Relaxed structures from a DFT study of these cases:
- ZrCl4 adsorbed on a full inhibitor layer of (dimethylamino)trimethylsilane (bound by SiMe3(NMe2) → SiC5H14N* + ½ H2; 2.0 per nm²) on bare W(110)
- the reaction ZrCl4 → ZrCl3* + Cl* at a full inhibitor layer of (dimethylamino)trimethylsilane (bound by SiMe3(NMe2) → SiC5H14N* + ½ H2; 2.0 per nm²) on bare W(110)
- ZrCl4 adsorbed on a full inhibitor layer of (dimethylamino)trimethylsilane (bound by SiMe3(NMe2) → SiC5H14N* + ½ H2; 2.0 per nm²), less one molecule per cell, on bare W(110)
- the reaction ZrCl4 → ZrCl3* + Cl* at a full inhibitor layer of (dimethylamino)trimethylsilane (bound by SiMe3(NMe2) → SiC5H14N* + ½ H2; 2.0 per nm²), less one molecule per cell, on bare W(110)

They can include metastable forms and reference structures, such as a clean host or a free molecule. Learned potentials proposed many of the starting structures, and made any amorphous part.

A slab (C15H42N3Si3W84), relaxed in r2SCAN+rVV10 with the first 42 atoms held:
147
Lattice="12.9382 0 0 -5.9863 11.47 0 0 0 25" pbc="T T F"
W 3.862 0.273 6
W 11.586 0.819 6
W 6.373 1.365 6
W 1.159 1.912 6
W 8.883 2.458 6
W 3.669 3.004 6
W -1.545 3.55 6
W 6.179 4.096 6
W 0.965 4.643 6
W 8.69 5.189 6
W 3.476 5.735 6
W -1.738 6.281 6
W 5.986 6.827 6
W 0.772 7.374 6
W 8.497 7.92 6
W 3.283 8.466 6
W -1.931 9.012 6
W 5.793 9.558 6
W 0.579 10.104 6
W -4.635 10.651 6
W 3.09 11.197 6
W 0 0 8.235
W 7.724 0.546 8.235
W 2.51 1.092 8.235
W 10.235 1.639 8.235
W 5.021 2.185 8.235
W -0.193 2.731 8.235
W 7.531 3.277 8.235
W 2.317 3.823 8.235
W 10.042 4.37 8.235
W 4.828 4.916 8.235
W -0.386 5.462 8.235
W 7.338 6.008 8.235
W 2.124 6.554 8.235
W -3.09 7.101 8.235
W 4.635 7.647 8.235
W -0.579 8.193 8.235
W 7.145 8.739 8.235
W 1.931 9.285 8.235
W -3.283 9.832 8.235
W 4.441 10.378 8.235
W -0.772 10.924 8.235
W 3.868 0.275 10.466
W 11.586 0.816 10.472
W 6.365 1.366 10.458
W 1.155 1.906 10.499
W 8.88 2.462 10.472
W 3.66 2.992 10.477
W -1.535 3.565 10.476
W 6.182 4.097 10.465
W 0.962 4.639 10.482
W 8.675 5.191 10.462
W 3.476 5.734 10.468
W -1.741 6.272 10.48
W 5.979 6.826 10.476
W 0.777 7.373 10.492
W 8.491 7.918 10.465
W 3.282 8.469 10.49
W -1.929 9.008 10.455
W 5.808 9.555 10.457
W 0.584 10.107 10.487
W -4.622 10.663 10.469
W 3.073 11.18 10.473
W 10.199 1.68 12.593
W 5.066 2.175 12.602
W 7.536 3.306 12.633
W 2.318 3.818 12.623
W 4.821 4.91 12.622
W 7.331 6.01 12.636
W 2.119 6.532 12.631
W -3.123 7.126 12.601
W 4.623 7.651 12.636
W -0.601 8.174 12.61
W 7.12 8.757 12.616
W -3.284 9.826 12.578
W 4.425 10.365 12.622
W -0.741 10.908 12.617
W 12.924 0.02 12.69
W 7.738 0.523 12.659
W -0.158 2.692 12.678
W 10.03 4.351 12.674
W 2.586 1.071 12.758
W -0.436 5.46 12.76
W 1.891 9.225 12.823
C 9.436 0.304 14.283
H 4.327 11.007 14.474
C -0.185 1.25 14.616
H 10.299 4.447 14.636
C -1.511 4.707 14.606
H 9.9 1.25 14.697
H 0.229 2.289 14.763
H -1.091 3.759 14.98
H 11.782 1.233 15.125
N 2.659 0.908 15.177
N 1.987 9.397 15.232
H 4.617 0.147 15.268
H 4.066 2.484 15.335
H -4.725 9.452 15.298
H -2.626 10.371 15.308
H 2.641 7.397 15.425
H 3.947 8.583 15.436
H 6.394 1.032 15.511
H 2.387 3.001 15.482
H 0.393 8.064 15.527
H -0.09 9.763 15.456
H -3.341 7.334 15.581
H -1.758 8.078 15.579
Si 2.462 11.093 15.711
C -2.359 11.369 15.659
Si 1.009 0.451 15.785
C 3.092 2.21 15.751
C 2.932 8.387 15.786
C 0.668 9.076 15.827
C -2.385 7.37 16.117
H 6.715 9.851 16.113
C -5.155 10.085 16.078
Si -1.618 5.674 16.231
H 0.838 5.904 16.243
C 7.075 0.727 16.303
H 8.355 4.515 16.261
H 10.127 2.739 16.591
H 7.566 1.637 16.67
H 3.173 2.148 16.843
H -2.311 11.362 16.76
H 2.908 8.389 16.882
H 0.708 9.119 16.926
C 0.085 5.674 17.001
H -4.715 9.809 17.041
H 4.542 10.407 16.961
H 6.519 0.292 17.137
H 8.56 6.038 17.142
H -2.579 7.76 17.123
C 8.797 4.975 17.162
C 3.63 10.966 17.178
N 10.234 4.758 17.26
C 10.513 3.348 17.432
H 0.33 4.691 17.411
H 9.905 0.511 17.466
C 0.786 1.195 17.498
H 0.814 2.285 17.508
H -1.352 3.165 17.505
H 0.166 6.399 17.814
H -0.189 0.881 17.884
H 8.3 4.537 18.035
H 3.155 10.508 18.05
H 1.539 0.831 18.203
H 10.045 2.971 18.35

A slab (C10Cl4H28N2Si2W84Zr), relaxed in r2SCAN+rVV10 with the first 42 atoms held:
131
Lattice="12.9382 0 0 -5.9863 11.47 0 0 0 25" pbc="T T F"
W 3.862 0.273 6
W 11.586 0.819 6
W 6.373 1.365 6
W 1.159 1.912 6
W 8.883 2.458 6
W 3.669 3.004 6
W -1.545 3.55 6
W 6.179 4.096 6
W 0.965 4.643 6
W 8.69 5.189 6
W 3.476 5.735 6
W -1.738 6.281 6
W 5.986 6.827 6
W 0.772 7.374 6
W 8.497 7.92 6
W 3.283 8.466 6
W -1.931 9.012 6
W 5.793 9.558 6
W 0.579 10.104 6
W -4.635 10.651 6
W 3.09 11.197 6
W 0 0 8.235
W 7.724 0.546 8.235
W 2.51 1.092 8.235
W 10.235 1.639 8.235
W 5.021 2.185 8.235
W -0.193 2.731 8.235
W 7.531 3.277 8.235
W 2.317 3.823 8.235
W 10.042 4.37 8.235
W 4.828 4.916 8.235
W -0.386 5.462 8.235
W 7.338 6.008 8.235
W 2.124 6.554 8.235
W -3.09 7.101 8.235
W 4.635 7.647 8.235
W -0.579 8.193 8.235
W 7.145 8.739 8.235
W 1.931 9.285 8.235
W -3.283 9.832 8.235
W 4.441 10.378 8.235
W -0.772 10.924 8.235
W 3.881 0.26 10.448
W 11.589 0.83 10.488
W 6.368 1.383 10.45
W 1.158 1.916 10.478
W 8.883 2.458 10.478
W 3.664 3 10.469
W -1.549 3.552 10.464
W 6.184 4.12 10.475
W 0.954 4.626 10.49
W 8.686 5.188 10.485
W 3.465 5.719 10.476
W -1.742 6.27 10.471
W 5.978 6.831 10.465
W 0.781 7.377 10.487
W 8.491 7.915 10.484
W 3.279 8.465 10.472
W -1.936 9.009 10.465
W 5.806 9.561 10.452
W 0.586 10.107 10.491
W -4.629 10.655 10.473
W 3.074 11.184 10.473
W 2.58 1.069 12.612
W 10.221 1.628 12.608
W 5.091 2.2 12.59
W 7.551 3.263 12.649
W 4.828 4.924 12.603
W -0.396 5.477 12.624
W 2.122 6.538 12.614
W -3.095 7.096 12.625
W 4.595 7.662 12.599
W -0.593 8.191 12.615
W 7.13 8.764 12.598
W 4.403 10.346 12.598
W -0.733 10.933 12.585
W 0.009 0.03 12.72
W 7.752 0.51 12.665
W -0.239 2.751 12.731
W 9.983 4.393 12.68
W 7.311 6.068 12.748
W -3.299 9.792 12.655
W 2.343 3.774 12.772
W 1.875 9.223 12.816
C 9.397 0.251 14.316
H 4.147 10.84 14.512
C 8.933 3.775 14.607
H 7.883 3.328 14.69
H 9.98 1.066 14.814
Zr 1.34 1.76 14.945
Cl -2.822 11.196 14.854
H 9.517 3.017 15.142
N 7.221 6.104 15.122
H -2.702 7.236 15.13
H 5.12 5.864 15.151
N 1.875 9.334 15.189
Cl -0.674 3.203 15.291
H 6.24 7.966 15.306
H 8.009 8.076 15.297
Cl 6.825 11.199 15.308
H 5.888 0.535 15.437
Cl 2.685 3.859 15.364
H 6.022 4.353 15.37
H 2.631 7.375 15.435
H 3.869 8.639 15.449
H -0.236 9.583 15.367
H 0.341 7.908 15.471
C 6.006 5.414 15.623
Si 8.72 5.256 15.713
C 7.163 7.488 15.654
Si 2.245 11.067 15.653
C 2.861 8.388 15.78
C 0.555 8.943 15.757
C -2.831 6.488 15.926
H -1.884 5.946 15.997
C 6.716 0.568 16.142
H 7.02 1.616 16.232
H 5.911 5.528 16.71
H 7.158 7.485 16.754
H -2.984 7.039 16.86
H 2.813 8.411 16.875
H 0.573 9.008 16.854
H 6.373 0.234 17.127
H 4.261 10.577 17.08
C 3.284 11.042 17.218
H 9.444 0.611 17.517
H 7.645 3.836 17.496
C 8.395 4.628 17.458
H 9.332 4.214 17.843
H 2.775 10.547 18.049
H 8.089 5.422 18.145

A slab (C10Cl4H28N2Si2W84Zr), relaxed in r2SCAN+rVV10 with the first 42 atoms held:
131
Lattice="12.9382 0 0 -5.9863 11.47 0 0 0 25" pbc="T T F"
W 3.862 0.273 6
W 11.586 0.819 6
W 6.373 1.365 6
W 1.159 1.912 6
W 8.883 2.458 6
W 3.669 3.004 6
W -1.545 3.55 6
W 6.179 4.096 6
W 0.965 4.643 6
W 8.69 5.189 6
W 3.476 5.735 6
W -1.738 6.281 6
W 5.986 6.827 6
W 0.772 7.374 6
W 8.497 7.92 6
W 3.283 8.466 6
W -1.931 9.012 6
W 5.793 9.558 6
W 0.579 10.104 6
W -4.635 10.651 6
W 3.09 11.197 6
W 0 0 8.235
W 7.724 0.546 8.235
W 2.51 1.092 8.235
W 10.235 1.639 8.235
W 5.021 2.185 8.235
W -0.193 2.731 8.235
W 7.531 3.277 8.235
W 2.317 3.823 8.235
W 10.042 4.37 8.235
W 4.828 4.916 8.235
W -0.386 5.462 8.235
W 7.338 6.008 8.235
W 2.124 6.554 8.235
W -3.09 7.101 8.235
W 4.635 7.647 8.235
W -0.579 8.193 8.235
W 7.145 8.739 8.235
W 1.931 9.285 8.235
W -3.283 9.832 8.235
W 4.441 10.378 8.235
W -0.772 10.924 8.235
W -1.555 3.554 10.438
W 3.87 0.271 10.467
W 11.581 0.817 10.477
W 6.368 1.381 10.457
W 1.17 1.908 10.479
W 8.88 2.458 10.484
W 3.66 2.991 10.479
W 6.178 4.115 10.479
W 0.956 4.641 10.467
W 8.681 5.187 10.483
W 3.467 5.72 10.476
W -1.744 6.268 10.473
W 5.976 6.832 10.464
W 0.779 7.386 10.485
W 8.486 7.908 10.478
W 3.279 8.467 10.471
W -1.934 9.011 10.464
W 5.81 9.562 10.459
W 0.58 10.11 10.491
W -4.624 10.671 10.477
W 3.073 11.182 10.477
W 10.25 1.634 12.623
W 5.086 2.185 12.6
W -0.23 2.75 12.602
W 4.82 4.917 12.603
W -0.409 5.454 12.621
W 2.121 6.563 12.607
W -3.102 7.08 12.627
W 4.595 7.664 12.599
W -0.594 8.182 12.622
W 7.136 8.751 12.594
W -3.271 9.79 12.599
W 4.406 10.346 12.594
W -0.737 10.91 12.591
W 0.029 0.03 12.747
W 7.762 0.508 12.666
W 2.565 1.072 12.72
W 7.561 3.263 12.656
W 10.014 4.368 12.704
W 7.312 6.054 12.747
W 2.288 3.815 12.756
W 1.877 9.228 12.824
C 9.4 0.259 14.316
H 4.15 10.855 14.518
C 8.949 3.761 14.615
H 7.928 3.257 14.706
H 9.978 1.075 14.821
Zr 0.774 2.142 15.078
H 9.585 3.037 15.141
H 5.115 5.842 15.129
N 7.219 6.08 15.111
H -2.701 7.207 15.133
Cl 2.957 0.855 15.197
N 1.912 9.335 15.191
Cl 2.358 4.151 15.283
H 6.233 7.941 15.301
H 8.004 8.052 15.298
Cl 6.789 11.236 15.279
H 5.848 0.439 15.396
H 6.018 4.328 15.353
H 2.728 7.4 15.438
H 3.93 8.7 15.433
H -0.205 9.515 15.394
H 0.427 7.863 15.509
C 6 5.389 15.606
C 7.156 7.462 15.649
Si 8.717 5.233 15.73
Si 2.243 11.077 15.658
C 2.932 8.42 15.775
C 0.612 8.907 15.782
C -2.831 6.461 15.93
H -1.893 5.903 15.998
C 6.671 0.529 16.103
H 6.919 1.593 16.165
Cl -0.871 3.008 16.655
H 5.897 5.503 16.691
H 7.149 7.457 16.748
H -2.972 7.013 16.865
H 2.897 8.446 16.87
H 0.642 8.984 16.877
H 6.332 0.208 17.094
H 4.255 10.647 17.1
C 3.269 11.098 17.225
H 9.416 0.675 17.503
H 7.62 3.816 17.496
C 8.376 4.603 17.464
H 9.311 4.179 17.843
H 2.763 10.612 18.063
H 8.074 5.395 18.155

A slab (C10H28N2Si2W84), relaxed in r2SCAN+rVV10 with the first 42 atoms held:
126
Lattice="12.9382 0 0 -5.9863 11.47 0 0 0 25" pbc="T T F"
W 3.862 0.273 6
W 11.586 0.819 6
W 6.373 1.365 6
W 1.159 1.912 6
W 8.883 2.458 6
W 3.669 3.004 6
W -1.545 3.55 6
W 6.179 4.096 6
W 0.965 4.643 6
W 8.69 5.189 6
W 3.476 5.735 6
W -1.738 6.281 6
W 5.986 6.827 6
W 0.772 7.374 6
W 8.497 7.92 6
W 3.283 8.466 6
W -1.931 9.012 6
W 5.793 9.558 6
W 0.579 10.104 6
W -4.635 10.651 6
W 3.09 11.197 6
W 0 0 8.235
W 7.724 0.546 8.235
W 2.51 1.092 8.235
W 10.235 1.639 8.235
W 5.021 2.185 8.235
W -0.193 2.731 8.235
W 7.531 3.277 8.235
W 2.317 3.823 8.235
W 10.042 4.37 8.235
W 4.828 4.916 8.235
W -0.386 5.462 8.235
W 7.338 6.008 8.235
W 2.124 6.554 8.235
W -3.09 7.101 8.235
W 4.635 7.647 8.235
W -0.579 8.193 8.235
W 7.145 8.739 8.235
W 1.931 9.285 8.235
W -3.283 9.832 8.235
W 4.441 10.378 8.235
W -0.772 10.924 8.235
W 5.805 9.551 10.448
W 3.867 0.271 10.473
W 11.582 0.816 10.475
W 6.368 1.378 10.459
W 1.163 1.913 10.473
W 8.884 2.458 10.487
W 3.67 3 10.47
W -1.539 3.551 10.467
W 6.185 4.113 10.477
W 0.959 4.643 10.47
W 8.687 5.184 10.488
W 3.471 5.728 10.468
W -1.746 6.269 10.473
W 5.981 6.828 10.47
W 0.778 7.385 10.483
W 8.489 7.907 10.478
W 3.28 8.468 10.479
W -1.933 9.015 10.466
W 0.584 10.108 10.487
W -4.631 10.658 10.469
W 3.074 11.183 10.474
W 0.029 0.016 12.628
W 2.521 1.096 12.648
W 10.269 1.634 12.626
W 5.053 2.177 12.616
W -0.198 2.725 12.637
W 2.314 3.811 12.637
W 4.803 4.91 12.615
W -0.4 5.441 12.631
W 2.119 6.535 12.622
W -3.102 7.091 12.621
W 4.595 7.661 12.605
W -0.602 8.184 12.619
W 7.131 8.769 12.607
W -3.281 9.832 12.625
W 4.433 10.351 12.621
W -0.762 10.926 12.626
W 7.758 0.507 12.663
W 7.552 3.255 12.662
W 10.001 4.375 12.73
W 7.308 6.059 12.744
W 1.88 9.226 12.809
C 9.382 0.267 14.316
H 4.155 10.872 14.529
C 8.932 3.774 14.638
H 7.895 3.295 14.707
H 9.947 1.098 14.811
H 5.099 5.835 15.148
N 7.2 6.089 15.132
H 9.531 3.027 15.174
H -2.726 7.225 15.182
N 1.888 9.332 15.188
H 6.213 7.947 15.322
H 7.98 8.061 15.317
H 5.79 0.417 15.413
H 6.011 4.332 15.371
H 2.711 7.404 15.442
H 3.905 8.707 15.447
H -0.231 9.503 15.366
H 0.407 7.857 15.495
C 5.986 5.392 15.626
Si 2.203 11.077 15.63
Si 8.693 5.249 15.743
C 7.135 7.469 15.671
C 2.906 8.425 15.783
C 0.585 8.902 15.766
H -1.911 5.93 16.034
C -2.857 6.476 15.973
C 6.629 0.52 16.101
H 6.868 1.587 16.147
H 5.884 5.505 16.712
H 7.129 7.46 16.77
H -3.005 7.018 16.914
H 2.86 8.453 16.878
H 0.602 8.985 16.862
H 6.321 0.202 17.103
H 4.208 10.672 17.104
C 3.212 11.104 17.217
H 9.325 0.68 17.514
H 7.597 3.819 17.506
C 8.342 4.617 17.482
H 9.273 4.208 17.887
H 2.706 10.596 18.043
H 8.018 5.406 18.165

A slab (C10Cl4H28N2Si2W84Zr), relaxed in r2SCAN+rVV10 with the first 42 atoms held:
131
Lattice="12.9382 0 0 -5.9863 11.47 0 0 0 25" pbc="T T F"
W 3.862 0.273 6
W 11.586 0.819 6
W 6.373 1.365 6
W 1.159 1.912 6
W 8.883 2.458 6
W 3.669 3.004 6
W -1.545 3.55 6
W 6.179 4.096 6
W 0.965 4.643 6
W 8.69 5.189 6
W 3.476 5.735 6
W -1.738 6.281 6
W 5.986 6.827 6
W 0.772 7.374 6
W 8.497 7.92 6
W 3.283 8.466 6
W -1.931 9.012 6
W 5.793 9.558 6
W 0.579 10.104 6
W -4.635 10.651 6
W 3.09 11.197 6
W 0 0 8.235
W 7.724 0.546 8.235
W 2.51 1.092 8.235
W 10.235 1.639 8.235
W 5.021 2.185 8.235
W -0.193 2.731 8.235
W 7.531 3.277 8.235
W 2.317 3.823 8.235
W 10.042 4.37 8.235
W 4.828 4.916 8.235
W -0.386 5.462 8.235
W 7.338 6.008 8.235
W 2.124 6.554 8.235
W -3.09 7.101 8.235
W 4.635 7.647 8.235
W -0.579 8.193 8.235
W 7.145 8.739 8.235
W 1.931 9.285 8.235
W -3.283 9.832 8.235
W 4.441 10.378 8.235
W -0.772 10.924 8.235
W 3.878 0.263 10.448
W 11.594 0.827 10.49
W 6.367 1.375 10.457
W 1.155 1.914 10.477
W 8.879 2.456 10.478
W 3.676 2.997 10.459
W -1.545 3.546 10.459
W 6.182 4.115 10.482
W 0.96 4.635 10.485
W 8.685 5.185 10.486
W 3.467 5.726 10.479
W -1.745 6.271 10.473
W 5.98 6.832 10.458
W 0.782 7.388 10.487
W 8.492 7.907 10.478
W 3.275 8.457 10.485
W -1.933 9.018 10.467
W 5.808 9.565 10.458
W 0.589 10.102 10.486
W -4.629 10.659 10.47
W 3.078 11.179 10.474
W 2.548 1.085 12.627
W 10.232 1.632 12.601
W 5.058 2.179 12.608
W 4.846 4.918 12.597
W -0.442 5.483 12.586
W -3.107 7.102 12.618
W 4.607 7.653 12.593
W -0.59 8.204 12.625
W 7.135 8.757 12.594
W -3.279 9.826 12.622
W 4.419 10.352 12.604
W -0.77 10.923 12.616
W 7.746 0.499 12.656
W -0.254 2.752 12.718
W 7.55 3.248 12.656
W 2.32 3.766 12.692
W 9.966 4.38 12.688
W 7.311 6.066 12.747
W 2.154 6.532 12.688
W 0.053 0.014 12.757
W 1.885 9.21 12.835
C 9.377 0.289 14.301
H 4.117 10.886 14.531
C 8.928 3.773 14.622
H 7.89 3.299 14.705
H 9.936 1.112 14.809
Cl 2.263 5.082 14.846
Zr 1.496 1.783 15.07
H 5.104 5.871 15.125
N 7.207 6.1 15.119
H -2.706 7.2 15.15
H 9.53 3.026 15.156
Cl -0.557 3.163 15.244
N 1.97 9.362 15.207
H 6.234 7.967 15.298
H 8.005 8.066 15.307
Cl 6.993 11.232 15.34
H 5.66 0.222 15.359
H 5.997 4.354 15.361
H -0.154 9.317 15.384
H 3.015 7.547 15.498
H 4.047 8.979 15.489
C 5.982 5.416 15.608
H 0.656 7.754 15.6
Si 2.15 11.134 15.608
Si 8.692 5.244 15.737
C 7.151 7.483 15.654
C 3.085 8.586 15.819
C 0.72 8.823 15.813
C 6.501 0.471 16.007
H 6.616 1.557 15.953
H -1.908 5.914 16.043
C -2.85 6.464 15.953
H 5.871 5.534 16.692
Cl 3.203 1.818 16.762
H 7.135 7.479 16.753
H -3.006 7.027 16.879
H 3.027 8.63 16.912
H 0.724 8.969 16.901
H 6.232 0.217 17.038
H 4.147 10.963 17.141
C 3.112 11.302 17.213
H 9.12 0.896 17.472
H 7.587 3.815 17.487
C 8.337 4.608 17.469
H 9.266 4.192 17.872
H 2.629 10.783 18.046
H 8.017 5.396 18.157
